Relaxed point defects in Mg2ZnS3 (Cmc21)

Each is one defect in a periodic cell, named by the atoms that it adds and removes. Nearby atoms may have rearranged, and its site needn't be the most stable one. Unless it was free, the lattice is the bulk crystal's, which may come from another functional.

Zn in place of one S atom (Mg24S35Zn13, charge -3, atomic moments summing to 0.4 μB), loosely relaxed in r2SCAN:
72
Lattice="11.8692 0 0 0 0 -12.7724 5.9346 10.2759 -6.3862" pbc="T T T"
S 5.981 7.893 -16.824
S 13.786 8.038 -16.695
S 9.959 8.095 -16.673
Zn 6.032 5.693 -16.016
Mg 9.921 5.746 -15.989
Mg 13.899 5.725 -15.958
Mg 15.87 9.115 -15.989
Zn 11.882 9.251 -15.955
Mg 7.894 9.166 -15.926
S 11.868 2.394 -13.658
S 4.053 2.288 -13.564
S 7.847 2.279 -13.594
S 5.99 5.766 -13.644
S 11.767 9.151 -13.596
S 9.93 5.704 -13.534
S 13.843 5.67 -13.519
S 15.801 9.019 -13.521
S 7.77 9.214 -13.493
Mg 9.911 1.099 -12.976
Mg 1.964 1.195 -12.893
Mg 4.023 4.596 -12.756
Zn 11.876 4.592 -12.771
Zn 5.927 7.982 -12.823
Mg 9.785 8.02 -12.756
Mg 13.742 7.977 -12.757
Zn 5.983 1.19 -12.673
Mg 7.94 4.558 -12.737
S 10.031 1.003 -10.601
S 2.154 1.092 -10.517
S 11.947 4.443 -10.484
S 5.932 7.863 -10.455
S 6.154 1.164 -10.34
S 4.079 4.611 -10.307
S 7.95 4.557 -10.301
S 9.923 7.952 -10.302
S 13.728 7.99 -10.307
Mg 7.874 9.162 -9.701
Mg 4.091 2.248 -9.59
Mg 15.826 9.038 -9.626
Mg 13.822 5.627 -9.528
Zn 6.042 5.682 -9.541
Zn 11.795 9.124 -9.529
Zn 12.061 1.959 -9.448
Mg 10.041 5.555 -9.428
Mg 8.487 2.332 -9.247
Zn 10.902 2.858 -7.627
S 3.754 2.248 -7.168
S 6.148 5.679 -7.206
S 15.95 9.009 -7.205
S 7.818 9.154 -7.239
S 11.915 9.296 -7.179
S 13.942 5.757 -7.094
S 7.516 2.064 -6.982
S 10.108 5.949 -7.031
Mg 1.278 1.61 -6.746
Mg 8.325 4.36 -6.533
Zn 5.577 1.058 -6.357
Mg 4.083 4.565 -6.448
Zn 6.005 7.882 -6.424
Mg 13.862 8.035 -6.371
Mg 9.886 8.198 -6.351
Mg 9.707 1.098 -6.316
Zn 12.075 4.338 -6.245
S 1.825 1.211 -4.083
S 5.804 1.021 -3.998
S 4.074 4.608 -3.966
S 7.934 4.574 -4.029
S 11.913 4.576 -3.875
S 9.886 1.122 -3.845
Mg 7.804 2.258 -3.274
Mg 3.86 2.272 -3.249
Zn 11.85 2.334 -3.229

One interstitial Mg atom (Mg49S72Zn24, charge +2), relaxed in r2SCAN:
145
Lattice="0 -13.7012 6.3862 11.8692 6.8506 6.3862 -11.8692 6.8506 6.3862" pbc="T T T"
S 0.002 -2.346 2.331
S 1.932 1.252 2.298
S -1.919 1.172 2.429
Zn 0.003 -4.538 3.183
Mg -1.971 -1.17 3.177
Mg 1.968 -1.17 3.152
Mg 4.052 2.231 3.248
Mg -3.991 2.263 3.177
Zn -0.065 2.257 3.249
S 0.019 -4.495 5.533
S 5.923 -1.06 5.535
S 0.016 2.354 5.546
S -9.947 5.444 5.54
S -5.948 5.805 5.535
S 5.903 5.764 5.507
S 0.08 -11.324 5.618
S -2.033 -7.959 5.573
S -4.037 -4.591 5.623
S 4.017 -4.609 5.619
S -1.897 -1.172 5.618
S -5.927 -1.078 5.551
S 1.919 -1.149 5.589
S -7.836 2.194 5.621
S -4.002 2.262 5.618
S 7.841 2.251 5.627
S -1.898 5.66 5.608
S 9.956 5.674 5.623
S 1.936 -8.12 5.701
S 4.009 2.252 5.653
S 1.922 5.677 5.67
Zn -0.214 -9.049 6.262
Mg 1.968 -5.691 6.381
Mg -1.973 -5.628 6.368
Mg -3.956 -2.265 6.353
Zn 0.016 -2.296 6.375
Mg 3.964 -2.264 6.361
Zn -5.901 1.11 6.363
Mg 1.965 1.148 6.42
Zn 5.938 1.118 6.397
Mg -1.961 1.151 6.381
Mg -7.842 4.501 6.36
Zn 0.001 4.542 6.411
Mg -3.972 4.59 6.364
Mg 3.97 4.575 6.423
Mg 7.884 4.58 6.36
Mg 1.988 -10.265 7.413
S 0.069 -9.22 8.687
S 3.91 -9.156 8.692
S 5.912 -5.792 8.713
S 0.016 -2.345 8.719
S -5.918 1.095 8.709
S 5.923 1.078 8.737
S 0.002 4.487 8.748
S -5.919 7.906 8.733
S 5.942 7.896 8.714
S -4.001 -9.107 8.815
S -5.944 -5.782 8.757
S -1.9 -5.677 8.812
S 1.918 -5.644 8.818
S -3.977 -2.262 8.798
S 7.821 -2.255 8.815
S 4.013 -2.236 8.809
S -9.95 1.163 8.85
S -1.903 1.184 8.826
S 9.951 1.201 8.817
S -7.846 4.611 8.804
S -4.013 4.606 8.811
S 7.846 4.603 8.806
S -1.916 8.008 8.807
S 1.916 8.012 8.837
S -7.821 -2.239 8.887
S 1.921 1.172 8.856
S 4.021 4.598 8.856
Zn -5.86 -1.088 9.497
Mg 9.872 -1.137 9.491
Zn -5.927 -7.976 9.57
Mg -1.974 -7.988 9.561
Zn 5.982 -7.945 9.57
Mg -7.899 -4.577 9.579
Mg -3.969 -4.585 9.551
Mg 3.976 -4.55 9.566
Mg 7.882 -4.58 9.558
Zn -0.006 -4.512 9.575
Mg -9.905 -1.167 9.56
Mg 1.965 -1.155 9.595
Mg -1.94 -1.143 9.56
Zn 5.919 -1.102 9.571
Mg -7.887 2.273 9.552
Mg -3.956 2.281 9.563
Zn 0.005 2.303 9.601
Mg 3.972 2.271 9.609
Mg 7.884 2.278 9.559
Zn -5.921 5.712 9.582
Mg -1.958 5.688 9.581
Mg 1.96 5.687 9.598
Zn 5.939 5.722 9.591
Mg -3.952 9.101 9.572
Zn -0.004 9.131 9.572
Mg 3.984 9.092 9.559
Mg 1.977 -7.898 9.657
S -0.009 -4.507 11.915
S -5.741 -0.964 11.853
S 5.914 -1.05 11.919
S -0.016 9.155 11.921
S -4.045 -4.604 12.005
S 4.018 -4.615 12.008
S 7.857 -4.612 12.009
S -1.872 -1.162 12.012
S 1.926 -1.178 12.045
S -3.981 2.285 12.018
S 0.012 2.355 11.953
S -1.906 5.665 12.034
S -7.965 -4.539 12.105
S 4.01 2.251 12.061
S 1.924 5.661 12.053
Mg -9.914 -6.008 12.543
Mg -7.637 -2.121 12.566
Mg -1.97 -5.709 12.748
Mg -3.89 -2.283 12.748
Mg 3.982 -2.285 12.746
Zn -5.937 -5.731 12.79
Mg 1.956 -5.681 12.783
Zn 5.929 -5.742 12.758
Mg 9.904 -5.706 12.756
Zn 0.013 -2.326 12.758
Mg 7.827 -2.287 12.756
Mg 1.961 1.147 12.799
Zn 5.929 1.129 12.783
Zn -5.899 1.201 12.754
Mg -1.946 1.161 12.78
Zn 0.007 4.538 12.784
Mg -3.979 4.604 12.755
Mg 3.987 4.581 12.796
Mg -1.981 7.993 12.758
Mg 1.961 7.991 12.773
Zn -0.055 11.315 12.763
S -0.035 -2.393 15.101
S -4.038 -2.27 15.193
S 4.059 -2.284 15.189
S -1.91 1.178 15.248
S -0.005 4.487 15.157
S 1.922 1.138 15.28
Mg -1.967 -1.168 15.946
Mg 1.966 -1.247 15.861
Zn 0.011 2.299 15.955

One interstitial Zn atom (Mg48S72Zn25, charge +2), relaxed in r2SCAN:
145
Lattice="0 -13.7012 6.3862 11.8692 6.8506 6.3862 -11.8692 6.8506 6.3862" pbc="T T T"
S 0.001 -2.337 2.333
S 1.915 1.252 2.347
S -1.945 1.161 2.421
Zn 0.012 -4.53 3.188
Mg -1.97 -1.173 3.195
Mg 1.976 -1.216 3.171
Mg -3.998 2.269 3.193
Zn -0.15 2.236 3.313
Mg 4.101 2.197 3.273
S 0.02 -4.474 5.535
S 5.941 -1.054 5.54
S -5.918 5.795 5.536
S 5.925 5.775 5.545
S 0.035 -11.343 5.57
S -1.947 -7.997 5.614
S -4.014 -4.591 5.637
S 4.037 -4.589 5.624
S -1.899 -1.165 5.634
S -5.923 -1.067 5.556
S 1.925 -1.144 5.6
S -7.831 2.228 5.637
S -4.002 2.259 5.633
S 7.854 2.252 5.636
S 0.013 2.359 5.584
S -9.941 5.555 5.586
S -1.889 5.669 5.619
S 9.957 5.671 5.622
S 1.937 -8.044 5.653
S 4.026 2.25 5.671
S 1.928 5.691 5.689
Zn -0.066 -9.105 6.233
Mg -1.95 -5.654 6.362
Mg 1.977 -5.669 6.359
Mg -3.958 -2.263 6.371
Zn 0.013 -2.288 6.384
Mg 3.981 -2.253 6.367
Zn -5.913 1.119 6.383
Zn 5.961 1.113 6.415
Mg -1.969 1.151 6.407
Mg 1.975 1.151 6.428
Mg -7.849 4.547 6.359
Mg -3.959 4.586 6.375
Zn 0.004 4.559 6.43
Mg 3.973 4.575 6.426
Mg 7.908 4.573 6.387
Zn 1.975 -10.26 7.966
S 0.049 -9.219 8.724
S 3.859 -9.179 8.725
S -5.916 -5.785 8.747
S 5.926 -5.764 8.717
S 0.02 -2.333 8.727
S -5.913 1.089 8.728
S 5.94 1.083 8.749
S -5.887 7.902 8.721
S 5.937 7.908 8.728
S -3.998 -9.109 8.813
S -1.887 -5.661 8.811
S 1.926 -5.613 8.806
S -3.981 -2.247 8.816
S 4.029 -2.223 8.815
S 7.846 -2.231 8.823
S -9.94 1.189 8.84
S -1.897 1.188 8.844
S 9.965 1.2 8.829
S 0.01 4.497 8.758
S -7.827 4.622 8.809
S -3.995 4.604 8.821
S 7.851 4.604 8.826
S -1.898 8.017 8.814
S -7.822 -2.235 8.866
S 1.928 1.182 8.861
S 4.029 4.606 8.86
S 1.927 8.025 8.851
Mg -9.898 -1.146 9.545
Zn -5.879 -1.096 9.532
Mg 9.902 -1.132 9.533
Zn -5.919 -7.969 9.575
Mg -2.017 -7.951 9.581
Mg -7.878 -4.579 9.553
Mg -3.958 -4.571 9.556
Zn 0.002 -4.498 9.584
Mg 3.981 -4.533 9.579
Mg 7.907 -4.549 9.557
Mg -1.938 -1.139 9.573
Mg 1.975 -1.147 9.596
Zn 5.939 -1.096 9.583
Mg -7.874 2.282 9.558
Mg -3.954 2.279 9.576
Zn 0.011 2.312 9.607
Mg 3.985 2.277 9.606
Mg 7.901 2.278 9.576
Zn -5.896 5.716 9.586
Mg -1.947 5.698 9.589
Mg 1.97 5.698 9.601
Zn 5.943 5.733 9.601
Mg -3.935 9.098 9.583
Zn 0.007 9.143 9.585
Mg 3.987 9.114 9.577
Mg 1.958 -7.835 9.687
Zn 6.189 -7.829 9.659
S 0.009 -4.491 11.923
S 5.941 -1.052 11.928
S -5.833 -1.011 11.891
S -0.002 9.185 11.93
S -7.869 -4.588 12.042
S -4.009 -4.598 12.008
S 4.028 -4.603 12.019
S 7.857 -4.606 12.006
S -1.877 -1.162 12.022
S 1.936 -1.169 12.043
S -3.983 2.277 12.027
S 0.019 2.364 11.953
S -1.899 5.676 12.037
S 4.028 2.255 12.054
S 1.932 5.676 12.051
Mg -9.891 -5.852 12.554
Mg -7.767 -2.206 12.588
Mg 9.904 -5.705 12.74
Mg -3.918 -2.269 12.73
Zn -5.897 1.17 12.74
Zn -5.909 -5.73 12.762
Mg -1.948 -5.695 12.756
Mg 1.967 -5.663 12.8
Zn 5.938 -5.716 12.778
Zn 0.023 -2.307 12.766
Mg 3.995 -2.269 12.757
Mg 7.875 -2.277 12.75
Zn 5.944 1.129 12.781
Mg -1.938 1.164 12.775
Mg 1.973 1.159 12.79
Zn 0.014 4.55 12.782
Mg -3.965 4.602 12.762
Mg 3.991 4.586 12.789
Mg -1.959 8.003 12.769
Mg 1.97 8.009 12.77
Zn -0.022 11.353 12.759
S 0.001 -2.381 15.11
S 0.003 4.497 15.145
S -4.003 -2.271 15.191
S 4.057 -2.265 15.202
S -1.91 1.177 15.234
S 1.927 1.157 15.258
Mg -1.927 -1.161 15.947
Mg 1.98 -1.207 15.903
Zn 0.01 2.307 15.945
